Relaxed surfaces of SrPbCl2F2 (P4mm)

Miller indices refer to the conventional cell with roughly a = 4.2 Å, c = 7.2 Å. A slab's termination, or an adsorbate's site, needn't be the most stable one. Unless it was free, the lattice is the bulk crystal's, which may come from another functional.

A (100) slab (16 Cl, 16 F, 8 Pb and 8 Sr atoms), relaxed in r2SCAN:
48
Lattice="4.1186 0 0 0 14.2208 0 0 0 31.8743" pbc="T T F"
F 2.059 7.953 7.324
Cl 0 4.142 7.65
Sr 0 7.024 7.925
Pb 2.059 2.998 9.563
F 0 1.661 9.701
Cl 2.059 13.016 9.749
F 0 8.636 9.782
Cl 2.059 6.133 9.974
Pb 2.059 10.12 10.026
Sr 0 0.062 11.521
F 2.059 1.486 11.685
Cl 0 4.061 11.811
Cl 0 11.029 11.829
F 2.059 8.633 11.886
Sr 0 7.191 11.965
F 0 1.433 13.713
Pb 2.059 2.875 13.655
Cl 2.059 13.187 13.762
Cl 2.059 6.148 13.96
F 0 8.575 14.028
Pb 2.059 10.033 14.128
Sr 0 0.021 15.774
F 2.059 1.448 15.813
Cl 0 4.014 15.896
Cl 0 11.124 15.978
Sr 0 7.132 16.1
F 2.059 8.558 16.062
Pb 2.059 2.923 17.747
F 0 1.465 17.846
Cl 2.059 13.258 17.914
Cl 2.059 6.077 18.112
F 0 8.543 18.161
Pb 2.059 9.985 18.219
Sr 0 0.081 19.909
F 2.059 1.523 19.988
Cl 0 3.918 20.045
Cl 0 11.172 20.064
F 2.059 8.596 20.189
Sr 0 7.172 20.353
Pb 2.059 3.01 21.848
Cl 2.059 13.243 21.9
F 0 1.525 22.092
Cl 2.059 5.905 22.125
F 0 8.771 22.173
Pb 2.059 10.109 22.312
Sr 0 14.134 23.949
Cl 0 11.252 24.224
F 2.059 0.843 24.55

A (100) slab (24 Cl, 24 F, 12 Pb and 12 Sr atoms), relaxed in r2SCAN with the first 18 atoms held:
72
Lattice="4.1186 0 0 0 14.2208 0 0 0 40.1114" pbc="T T F"
F 0 1.444 17.996
Pb 2.059 2.906 17.996
Cl 2.059 6.095 17.996
F 0 8.554 17.996
Pb 2.059 10.016 17.996
Cl 2.059 13.206 17.996
Sr 0 0.028 20.056
F 2.059 1.444 20.056
Cl 0 3.996 20.056
Sr 0 7.139 20.056
F 2.059 8.554 20.056
Cl 0 11.107 20.056
F 0 1.444 22.115
Pb 2.059 2.906 22.115
Cl 2.059 6.095 22.115
F 0 8.554 22.115
Pb 2.059 10.016 22.115
Cl 2.059 13.206 22.115
F 2.059 7.939 7.279
Cl 0 4.127 7.691
Sr 0 7.005 7.879
Pb 2.059 2.988 9.64
F 0 8.654 9.724
F 0 1.649 9.762
Cl 2.059 13.021 9.792
Cl 2.059 6.143 9.943
Pb 2.059 10.136 9.962
Sr 0 0.079 11.597
F 2.059 1.484 11.758
Cl 0 4.061 11.841
F 2.059 8.648 11.83
Cl 0 11.031 11.8
Sr 0 7.182 11.892
F 0 1.434 13.799
Pb 2.059 2.872 13.782
Cl 2.059 13.185 13.815
Cl 2.059 6.151 13.9
F 0 8.59 13.939
Pb 2.059 10.051 14.008
Sr 0 0.065 15.881
F 2.059 1.44 15.913
Cl 0 3.991 15.941
Cl 0 11.129 15.943
Sr 0 7.097 15.963
F 2.059 8.563 15.959
Sr 0 14.207 24.148
F 2.059 1.452 24.152
Cl 0 4.019 24.168
Sr 0 7.175 24.23
F 2.059 8.55 24.199
Cl 0 11.101 24.17
Pb 2.059 2.941 26.103
F 0 1.479 26.172
Cl 2.059 13.261 26.212
Cl 2.059 6.075 26.297
F 0 8.544 26.312
Pb 2.059 9.983 26.33
Sr 0 0.071 28.219
F 2.059 1.538 28.282
Cl 0 3.921 28.312
Cl 0 11.171 28.271
F 2.059 8.594 28.353
Sr 0 7.19 28.514
Pb 2.059 3.026 30.149
Cl 2.059 13.253 30.168
Cl 2.059 5.911 30.32
F 0 8.759 30.35
F 0 1.544 30.387
Pb 2.059 10.099 30.471
Sr 0 14.116 32.233
Cl 0 11.238 32.421
F 2.059 0.828 32.833
